Relaxed surfaces of Zr3Ti2Si3 (Pnma)

Miller indices refer to the conventional cell with roughly a = 9.9 Å, b = 8.0 Å, c = 7.0 Å. A slab's termination, or an adsorbate's site, needn't be the most stable one. Unless it was free, the lattice is the bulk crystal's, which may come from another functional.

A (010) slab (24 Si, 16 Ti and 24 Zr atoms), relaxed in r2SCAN:
64
Lattice="6.9958 0 0 0 10.1694 0 0 0 31.0633" pbc="T T F"
Si 2.815 3.378 7.818
Si 0.683 8.463 7.818
Zr 2.171 0.694 7.904
Zr 1.327 5.778 7.904
Si 6.255 4.701 9.18
Si 4.239 9.785 9.18
Zr 4.697 2.291 9.539
Ti 3.667 5.06 9.529
Zr 5.797 7.375 9.539
Ti 6.827 10.144 9.529
Ti 1.093 2.972 9.748
Ti 2.405 8.057 9.748
Zr 2.174 0.638 11.026
Zr 1.324 5.723 11.026
Si 3.064 3.352 11.483
Si 0.434 8.437 11.483
Si 6.531 1.717 11.577
Si 3.962 6.801 11.577
Zr 5.672 4.444 11.836
Zr 4.822 9.529 11.836
Si 2.821 0.36 13.501
Ti 4.606 2.143 13.514
Zr 1.19 2.822 13.506
Ti 3.319 5.071 13.523
Si 0.677 5.445 13.501
Ti 5.888 7.228 13.514
Zr 2.308 7.907 13.506
Ti 0.179 10.155 13.523
Zr 5.64 4.452 15.096
Zr 4.854 9.537 15.096
Si 6.532 1.741 15.464
Si 3.962 6.825 15.464
Si 3.034 3.344 15.599
Si 0.464 8.429 15.599
Zr 2.142 0.633 15.968
Zr 1.356 5.717 15.968
Ti 6.816 0.014 17.541
Ti 1.108 2.942 17.55
Ti 3.677 5.099 17.541
Ti 2.39 8.026 17.55
Zr 4.688 2.262 17.557
Si 6.319 4.725 17.562
Zr 5.806 7.347 17.557
Si 4.175 9.809 17.562
Zr 2.174 0.64 19.228
Zr 1.324 5.725 19.228
Si 3.034 3.368 19.487
Si 0.464 8.453 19.487
Si 6.562 1.733 19.58
Si 3.932 6.817 19.58
Zr 5.672 4.446 20.037
Zr 4.822 9.531 20.037
Ti 4.591 2.112 21.315
Ti 5.903 7.197 21.315
Ti 0.169 0.025 21.535
Zr 1.199 2.794 21.524
Ti 3.329 5.11 21.535
Zr 2.299 7.879 21.524
Si 2.757 0.384 21.883
Si 0.741 5.469 21.883
Si 6.313 1.706 23.245
Zr 5.669 4.391 23.159
Si 4.181 6.791 23.245
Zr 4.824 9.476 23.159

A (011) slab (24 Si, 16 Ti and 24 Zr atoms), relaxed in r2SCAN:
64
Lattice="10.1694 0 0 0 10.7033 0 0 0 24.9815" pbc="T T F"
Si 3.326 1.155 7.534
Si 1.758 6.507 7.534
Zr 0.688 1.905 8.017
Zr 4.397 7.257 8.017
Ti 2.781 3.894 8.07
Ti 2.304 9.246 8.07
Zr 5.768 2.446 8.393
Zr 9.487 7.797 8.393
Ti 0.112 4.772 8.701
Ti 4.972 10.124 8.701
Si 4.892 4.909 8.898
Si 0.193 10.26 8.898
Si 8.453 2.837 9.347
Si 6.801 8.189 9.347
Zr 7.847 0.065 9.579
Zr 7.407 5.417 9.579
Zr 2.795 0.742 10.275
Si 1.677 3.289 10.301
Zr 2.29 6.093 10.275
Si 3.408 8.641 10.301
Si 5.439 1.127 10.592
Si 9.815 6.479 10.592
Ti 10.126 1.37 10.996
Ti 5.128 6.722 10.996
Zr 4.434 3.619 11.126
Zr 0.651 8.971 11.126
Zr 9.534 4.142 11.761
Zr 5.72 9.494 11.761
Ti 7.229 2.274 11.974
Ti 8.025 7.626 11.974
Si 6.797 4.994 12.2
Si 8.457 10.345 12.2
Si 1.713 0.358 12.781
Si 3.372 5.71 12.781
Ti 2.144 3.078 13.007
Ti 2.94 8.429 13.007
Zr 4.45 1.209 13.221
Zr 0.635 6.561 13.221
Zr 9.519 1.732 13.856
Zr 5.736 7.084 13.856
Ti 5.041 3.982 13.985
Ti 0.044 9.333 13.985
Si 0.354 4.224 14.39
Si 4.73 9.576 14.39
Si 6.761 2.063 14.68
Zr 7.879 4.61 14.706
Si 8.493 7.414 14.68
Zr 7.375 9.962 14.706
Zr 2.762 5.286 15.402
Zr 2.323 10.638 15.402
Si 3.368 2.514 15.634
Si 1.716 7.866 15.634
Si 9.977 0.443 16.083
Si 5.277 5.795 16.083
Ti 5.197 0.58 16.281
Ti 10.057 5.931 16.281
Zr 0.683 2.906 16.588
Zr 4.402 8.258 16.588
Ti 7.866 1.458 16.911
Ti 7.388 6.809 16.911
Zr 5.772 3.447 16.965
Zr 9.482 8.798 16.965
Si 8.411 4.196 17.447
Si 6.843 9.548 17.447

A (100) slab (24 Si, 16 Ti and 24 Zr atoms), relaxed in r2SCAN with the first 32 atoms held:
64
Lattice="6.9958 0 0 0 8.1006 0 0 0 34.2383" pbc="T T F"
Zr 1.36 4.481 12.585
Zr 1.36 7.67 12.585
Si 0.667 2.025 12.877
Ti 3.293 2.025 13.235
Ti 3.703 6.075 13.211
Si 6.329 6.075 13.569
Zr 5.636 0.431 13.862
Zr 5.636 3.62 13.862
Si 3.037 4.119 14.962
Si 3.037 8.032 14.962
Ti 1.101 6.075 15.364
Zr 1.199 2.025 15.492
Zr 4.697 6.075 16.039
Ti 4.599 2.025 16.167
Si 6.535 0.069 16.569
Si 6.535 3.981 16.569
Zr 2.138 4.481 17.669
Zr 2.138 7.67 17.669
Si 2.831 2.025 17.962
Ti 0.205 2.025 18.32
Ti 6.791 6.075 18.296
Si 4.165 6.075 18.654
Zr 4.858 0.431 18.946
Zr 4.858 3.62 18.946
Si 0.461 4.119 20.047
Si 0.461 8.032 20.047
Ti 2.397 6.075 20.448
Zr 2.299 2.025 20.577
Zr 5.797 6.075 21.124
Ti 5.895 2.025 21.252
Si 3.959 0.069 21.654
Si 3.959 3.981 21.654
Zr 1.927 4.468 7.568
Zr 1.927 7.683 7.568
Si 2.91 2.025 7.664
Si 4.052 6.075 8.13
Ti 0.268 2.025 8.306
Ti 6.731 6.075 8.291
Zr 4.831 0.418 8.81
Zr 4.831 3.633 8.81
Si 0.439 4.109 9.884
Si 0.439 8.042 9.884
Ti 2.396 6.075 10.223
Zr 2.29 2.025 10.401
Zr 5.78 6.075 10.967
Ti 5.891 2.025 11.072
Si 3.946 0.061 11.473
Si 3.946 3.99 11.473
Zr 1.394 4.477 22.786
Zr 1.394 7.674 22.786
Si 0.673 2.025 23.05
Ti 3.286 2.025 23.432
Ti 3.722 6.075 23.402
Si 6.365 6.075 23.755
Zr 5.622 0.433 23.945
Zr 5.622 3.617 23.945
Si 3.07 4.1 25.224
Si 3.07 8.051 25.224
Ti 1.122 6.075 25.57
Zr 1.097 2.025 25.664
Ti 4.751 2.025 26.211
Zr 4.813 6.075 26.182
Si 6.506 0.02 26.547
Si 6.506 4.03 26.547

A (021) slab (36 Si, 24 Ti and 36 Zr atoms), relaxed in r2SCAN:
96
Lattice="10.1694 0 0 0 16.1674 0 0 0 26.6191" pbc="T T F"
Ti 2.151 13.086 8.146
Si 0.324 14.844 8.224
Si 1.73 10.472 8.3
Ti 4.957 14.217 8.421
Zr 4.399 11.453 8.541
Si 1.7 2.356 8.652
Zr 9.548 12.174 8.651
Zr 4.353 3.034 9.006
Zr 7.895 15.225 8.979
Si 5.43 0.518 9.231
Zr 2.772 16.047 9.349
Zr 9.483 3.604 9.508
Si 6.864 12.761 9.51
Ti 2.774 8.228 9.62
Si 6.806 4.294 9.675
Ti 10.161 0.821 9.791
Zr 0.575 6.355 9.948
Si 3.292 5.536 9.966
Ti 0.098 9.268 9.974
Si 4.921 9.406 9.991
Zr 5.815 6.85 10.271
Si 3.383 13.487 10.307
Zr 7.395 10.197 10.535
Ti 7.202 1.853 10.571
Zr 0.628 14.087 10.831
Zr 2.268 11.061 10.996
Si 9.793 11.535 11.141
Ti 2.194 3.035 11.153
Si 8.463 7.72 11.183
Zr 5.713 14.85 11.283
Ti 5.165 11.922 11.443
Si 8.47 15.726 11.501
Ti 5.025 4.16 11.615
Si 1.723 0.405 11.807
Si 0.339 4.625 11.812
Zr 4.442 1.354 11.87
Si 1.69 8.448 11.92
Zr 7.888 5.037 12.127
Ti 8.011 13.07 12.099
Zr 9.556 2.069 12.32
Zr 4.452 9.037 12.542
Zr 2.809 6.032 12.65
Si 5.449 6.483 12.831
Ti 2.912 14.224 12.87
Si 6.791 2.66 13.041
Zr 9.53 9.745 13.034
Ti 10.125 6.898 13.113
Si 6.785 10.671 13.156
Si 3.385 11.551 13.463
Ti 0.044 15.323 13.506
Si 3.379 3.394 13.578
Zr 0.64 12.476 13.585
Ti 7.257 7.997 13.749
Si 4.72 15.739 13.788
Zr 7.361 0.022 13.969
Zr 5.718 13.185 14.077
Zr 0.614 3.985 14.299
Zr 2.281 1.017 14.492
Ti 2.158 9.152 14.52
Zr 5.728 4.7 14.749
Si 8.479 13.774 14.699
Si 9.83 1.43 14.807
Si 8.446 5.649 14.812
Ti 5.144 1.894 15.004
Si 1.699 6.495 15.118
Ti 5.005 10.299 15.176
Zr 4.456 7.372 15.336
Si 1.707 14.501 15.437
Ti 7.975 3.019 15.466
Si 0.376 10.687 15.478
Zr 7.901 11.161 15.623
Zr 9.541 8.135 15.788
Ti 2.967 4.201 16.048
Zr 2.774 12.025 16.084
Si 6.786 8.735 16.312
Zr 4.354 15.371 16.348
Si 5.248 12.816 16.628
Ti 10.072 12.954 16.645
Si 6.877 0.518 16.653
Zr 9.594 15.867 16.672
Ti 0.008 5.233 16.828
Si 3.363 1.76 16.945
Ti 7.395 13.994 16.999
Zr 0.686 2.451 17.111
Si 3.305 9.46 17.109
Zr 7.397 6.175 17.27
Si 4.739 5.536 17.389
Zr 5.816 3.02 17.613
Zr 2.274 6.997 17.641
Si 8.469 3.698 17.967
Zr 0.621 10.048 17.968
Zr 5.77 10.769 18.078
Ti 5.212 8.005 18.198
Si 8.439 11.75 18.319
Si 9.845 7.378 18.395
Ti 8.018 9.136 18.473

A (111) slab (36 Si, 24 Ti and 36 Zr atoms), relaxed in r2SCAN:
96
Lattice="10.7033 0 0 4.5726 11.4651 0 0 0 28.1815" pbc="T T F"
Si 7.189 9.881 7.629
Zr 2.937 1.239 7.787
Si 3.339 8.149 7.784
Zr 11.526 7.181 7.928
Zr 9.87 10.375 7.959
Zr 8.788 2.604 8.069
Si 4.217 3.795 8.141
Zr 4.552 10.699 8.069
Ti 8.581 7.773 8.224
Si 12.43 11.421 8.336
Ti 5.924 1.827 8.437
Si 11.17 1.785 8.538
Si 9.572 5.23 8.704
Ti 12.088 4.072 8.887
Zr 5.725 7.91 8.945
Ti 6.817 4.574 9.053
Zr 3.321 6.035 9.598
Si 4.188 0.535 9.922
Ti 12.998 9.094 9.933
Si 10.284 8.65 9.982
Ti 9.33 0.653 10.397
Ti 7.697 9.753 10.428
Si 7.392 2.516 10.559
Ti 11.31 6.263 10.641
Si 4.937 10.046 10.657
Zr 1.687 1.207 10.804
Zr 4.582 3.025 10.849
Si 5.599 5.806 10.821
Zr 8.171 6.851 10.818
Zr 11.094 11.25 10.837
Zr 9.914 3.547 11.021
Si 2.042 4.034 11.37
Si 13.23 7.424 12.172
Zr 5.322 7.933 12.408
Zr 7.07 4.572 12.562
Si 9.624 5.689 12.606
Zr 13.537 10.274 12.629
Zr 4.113 0.219 12.697
Zr 10.675 8.413 12.705
Si 10.341 1.395 12.774
Ti 3.953 5.214 12.813
Si 7.898 8.861 12.948
Ti 5.979 10.792 13.034
Ti 7.602 1.673 13.188
Ti 2.254 2.374 13.552
Si 4.997 2.832 13.57
Si 11 10.931 13.559
Zr 11.916 5.417 13.759
Zr 9.491 3.603 14.423
Si 5.706 6.188 14.612
Ti 8.449 6.646 14.629
Si 4.276 9.555 14.622
Ti 3.102 7.347 14.994
Ti 9.297 9.693 15.147
Si 2.805 0.159 15.234
Ti 6.75 3.806 15.369
Si 11.065 7.625 15.407
Zr 10.731 0.607 15.477
Zr 6.59 8.801 15.484
Si 11.783 3.331 15.576
Zr 3.634 4.448 15.62
Zr 12.442 10.211 15.553
Zr 5.381 1.087 15.774
Si 8.176 1.596 16.009
Si 8.662 4.986 16.811
Zr 11.493 5.473 17.16
Zr 6.121 5.996 17.333
Zr 4.182 9.235 17.344
Zr 2.532 2.169 17.364
Si 5.105 3.214 17.361
Zr 9.016 7.813 17.378
Ti 10.097 2.757 17.54
Si 10.338 10.439 17.524
Si 3.312 6.504 17.622
Ti 12.076 8.367 17.785
Ti 7.579 10.732 17.754
Si 0.42 0.37 18.199
Ti 12.981 11.391 18.248
Si 6.516 8.485 18.26
Zr 7.383 2.985 18.584
Ti 3.887 4.446 19.129
Zr 4.979 1.11 19.236
Ti 9.319 4.948 19.294
Si 11.835 3.79 19.477
Si 10.236 7.235 19.644
Ti 4.779 7.194 19.745
Si 13.549 9.064 19.845
Ti 2.122 1.247 19.958
Si 6.487 5.225 20.04
Zr 12.619 6.416 20.113
Zr 10.723 9.786 20.113
Zr 5.406 10.11 20.223
Zr 9.88 1.839 20.254
Si 7.364 0.871 20.397
Zr 7.766 7.781 20.394
Si 8.087 10.604 20.552

A (201) slab (36 Si, 24 Ti and 36 Zr atoms), relaxed in r2SCAN:
96
Lattice="8.1006 0 0 0 17.2969 0 0 0 27.1171" pbc="T T F"
Ti 6.075 17.187 7.662
Ti 6.075 3.052 7.893
Si 0.058 4.885 7.886
Si 3.992 4.885 7.886
Zr 2.025 2.976 8.037
Si 6.075 8.004 7.997
Si 4.138 1.255 8.563
Si 8.013 1.255 8.563
Zr 2.025 10.79 8.598
Zr 0.426 7.813 8.675
Zr 3.625 7.813 8.675
Ti 6.075 10.293 8.924
Si 6.075 14.938 9.025
Ti 6.075 5.764 9.164
Si 2.025 13.618 9.19
Zr 0.41 15.902 9.22
Zr 3.641 15.902 9.22
Ti 2.025 5.487 9.55
Zr 4.456 12.781 9.794
Zr 7.695 12.781 9.794
Zr 4.496 3.527 10.278
Zr 7.655 3.527 10.278
Zr 6.075 0.546 10.409
Si 0.122 10.055 10.368
Si 3.928 10.055 10.368
Ti 2.025 0.69 10.518
Si 2.025 3.172 10.876
Zr 6.075 8.258 11.048
Si 4.112 6.304 11.088
Si 8.039 6.304 11.088
Ti 2.025 8.235 11.166
Ti 2.025 11.678 11.348
Ti 6.075 11.289 11.615
Ti 6.075 14.657 11.72
Zr 2.025 14.671 11.87
Si 0.05 16.629 11.867
Si 4 16.629 11.867
Si 6.075 2.495 12.278
Ti 6.075 4.986 12.635
Si 4.108 12.889 12.605
Si 8.043 12.889 12.605
Zr 2.025 5.135 12.658
Zr 0.444 2.099 12.859
Zr 3.607 2.099 12.859
Zr 0.443 10.127 13.277
Zr 3.608 10.127 13.277
Ti 6.075 0.167 13.447
Si 6.075 9.408 13.463
Si 2.025 7.888 13.654
Ti 2.025 17.13 13.671
Zr 4.493 7.17 13.84
Zr 7.658 7.17 13.84
Zr 4.494 15.198 14.258
Zr 7.657 15.198 14.258
Si 0.058 4.407 14.512
Si 3.993 4.407 14.512
Zr 6.075 12.162 14.459
Ti 2.025 12.311 14.482
Si 2.025 14.802 14.839
Si 4.101 0.668 15.25
Si 8.05 0.668 15.25
Zr 6.075 2.626 15.247
Ti 2.025 2.64 15.397
Ti 2.025 6.008 15.502
Ti 6.075 5.619 15.769
Ti 6.075 9.062 15.951
Si 0.061 10.993 16.029
Si 3.989 10.993 16.029
Zr 2.025 9.039 16.069
Si 6.075 14.125 16.241
Ti 6.075 16.607 16.599
Si 4.172 7.242 16.749
Si 7.979 7.242 16.749
Zr 2.025 16.751 16.708
Zr 0.446 13.77 16.839
Zr 3.605 13.77 16.839
Zr 0.406 4.516 17.323
Zr 3.645 4.516 17.323
Ti 6.075 11.81 17.567
Zr 4.46 1.395 17.897
Zr 7.691 1.395 17.897
Si 6.075 3.679 17.927
Ti 2.025 11.533 17.953
Si 2.025 2.359 18.092
Ti 2.025 7.004 18.194
Zr 4.476 9.484 18.442
Zr 7.675 9.484 18.442
Zr 6.075 6.507 18.519
Si 0.087 16.042 18.554
Si 3.963 16.042 18.554
Si 2.025 9.293 19.121
Zr 6.075 14.321 19.08
Si 4.108 12.412 19.231
Si 8.043 12.412 19.231
Ti 2.025 14.245 19.224
Ti 2.025 0.109 19.455

A (101) slab (24 Si, 16 Ti and 24 Zr atoms), relaxed in r2SCAN with the first 24 atoms held:
64
Lattice="8.1006 0 0 0 12.3433 0 0 0 25.8036" pbc="T T F"
Si 2.025 2.075 11.036
Zr 0.431 9.451 11.023
Zr 3.62 9.451 11.023
Si 6.075 8.817 11.428
Zr 6.075 11.777 11.483
Ti 2.025 11.938 11.476
Ti 6.075 4.37 12.088
Zr 2.025 4.531 12.08
Si 2.025 7.491 12.135
Si 6.075 1.89 12.527
Zr 4.481 6.857 12.54
Zr 7.67 6.857 12.54
Zr 0.431 1.738 13.264
Zr 3.62 1.738 13.264
Si 0.069 11.172 13.298
Si 3.981 11.172 13.298
Ti 6.075 9.294 13.902
Si 0.069 4.478 14.058
Si 3.981 4.478 14.058
Zr 2.025 9.344 14.055
Ti 6.075 0.106 14.488
Ti 2.025 6.298 14.501
Ti 6.075 6.046 14.826
Ti 2.025 12.237 14.839
Zr 0.278 5.694 7.599
Zr 3.772 5.694 7.599
Si 4.058 2.827 7.656
Si 8.093 2.827 7.656
Ti 6.075 1.015 8.232
Zr 2.025 1.072 8.354
Si 0.086 8.362 8.436
Si 3.965 8.362 8.436
Ti 6.075 4.039 8.709
Ti 2.025 10.127 8.66
Ti 2.025 3.906 9.042
Ti 6.075 9.959 8.957
Si 4.069 11.775 9.419
Si 8.082 11.775 9.419
Zr 6.075 6.962 9.576
Ti 2.025 6.9 9.672
Zr 4.485 2.176 10.329
Zr 7.665 2.176 10.329
Si 4.133 5.089 10.268
Si 8.018 5.089 10.268
Zr 6.075 3.032 15.32
Si 4.176 7.869 15.277
Si 7.975 7.869 15.277
Ti 2.025 3.083 15.412
Si 4.069 1.21 16.004
Si 8.082 1.21 16.004
Zr 4.456 10.588 16.133
Zr 7.695 10.588 16.133
Zr 0.434 5.447 16.695
Zr 3.616 5.447 16.695
Ti 2.025 8.066 16.726
Si 2.025 10.516 16.851
Zr 6.075 7.821 17.217
Ti 6.075 0.442 17.436
Si 6.075 4.915 17.445
Zr 2.025 0.693 17.721
Si 2.025 3.539 18.014
Zr 4.529 2.81 18.196
Zr 7.621 2.81 18.196
Si 6.075 10.346 18.249

A (210) slab (36 Si, 24 Ti and 36 Zr atoms), relaxed in r2SCAN:
96
Lattice="6.9958 0 0 0 19.1283 0 0 0 27.2959" pbc="T T F"
Zr 4.748 7.984 7.69
Zr 5.746 17.548 7.69
Si 3.906 3.789 7.973
Si 6.588 13.353 7.973
Zr 2.216 5.928 8.221
Zr 1.282 15.492 8.221
Ti 3.822 0.949 8.313
Ti 6.672 10.513 8.313
Si 6.386 0.771 8.416
Si 4.108 10.335 8.416
Zr 1.523 2.606 8.613
Si 0.294 7.913 8.637
Zr 1.975 12.17 8.613
Si 3.203 17.477 8.637
Ti 5.595 5.648 8.881
Ti 4.899 15.212 8.881
Zr 5.616 2.714 10.018
Si 0.61 4.556 10.029
Ti 2.341 9.389 10.02
Zr 4.878 12.278 10.018
Si 2.888 14.12 10.029
Ti 1.157 18.953 10.02
Si 3.824 7.061 10.073
Si 6.67 16.625 10.073
Ti 3.251 4.447 10.503
Ti 0.247 14.012 10.503
Zr 5.745 9.054 10.65
Zr 4.748 18.618 10.65
Si 3.046 1.697 10.765
Si 0.452 11.261 10.765
Zr 1.273 6.814 11.18
Zr 2.225 16.378 11.18
Zr 5.619 5.377 11.832
Zr 4.875 14.942 11.832
Si 6.547 0.975 12.18
Si 3.947 10.539 12.18
Zr 1.184 3.213 12.317
Zr 2.314 12.777 12.317
Ti 3.653 7.884 12.614
Ti 6.841 17.449 12.614
Ti 4.565 2.824 12.89
Si 6.271 7.649 12.876
Zr 1.324 9.527 12.866
Ti 5.928 12.388 12.89
Si 4.223 17.213 12.876
Zr 2.174 19.091 12.866
Si 2.997 5.294 13.009
Si 0.501 14.858 13.009
Si 6.495 4.271 14.287
Si 3.999 13.835 14.287
Zr 4.822 0.037 14.43
Si 2.773 1.915 14.42
Ti 1.068 6.74 14.406
Zr 5.672 9.601 14.43
Si 0.725 11.48 14.42
Ti 2.43 16.304 14.406
Ti 0.155 1.68 14.681
Ti 3.343 11.244 14.681
Zr 4.682 6.351 14.979
Zr 5.812 15.916 14.979
Si 3.049 8.589 15.116
Si 0.449 18.154 15.116
Zr 2.121 4.187 15.464
Zr 1.377 13.751 15.464
Zr 4.771 2.75 16.116
Zr 5.723 12.314 16.116
Si 6.544 7.867 16.531
Si 3.95 17.431 16.531
Zr 2.247 0.511 16.646
Zr 1.25 10.075 16.646
Ti 6.749 5.117 16.793
Ti 3.745 14.681 16.793
Si 0.326 2.503 17.223
Si 3.172 12.068 17.223
Ti 5.839 0.176 17.276
Si 4.108 5.008 17.267
Zr 2.118 6.851 17.278
Ti 4.654 9.74 17.276
Si 6.386 14.572 17.267
Zr 1.38 16.415 17.278
Ti 2.097 3.916 18.415
Ti 1.401 13.48 18.415
Si 3.792 1.651 18.659
Zr 5.021 6.958 18.682
Si 6.701 11.216 18.659
Zr 5.473 16.523 18.682
Si 2.888 8.793 18.88
Si 0.61 18.357 18.88
Ti 0.324 8.616 18.983
Ti 3.174 18.18 18.983
Zr 5.714 3.636 19.075
Zr 4.78 13.2 19.075
Si 0.408 5.775 19.323
Si 3.09 15.339 19.323
Zr 1.25 1.58 19.606
Zr 2.248 11.145 19.606
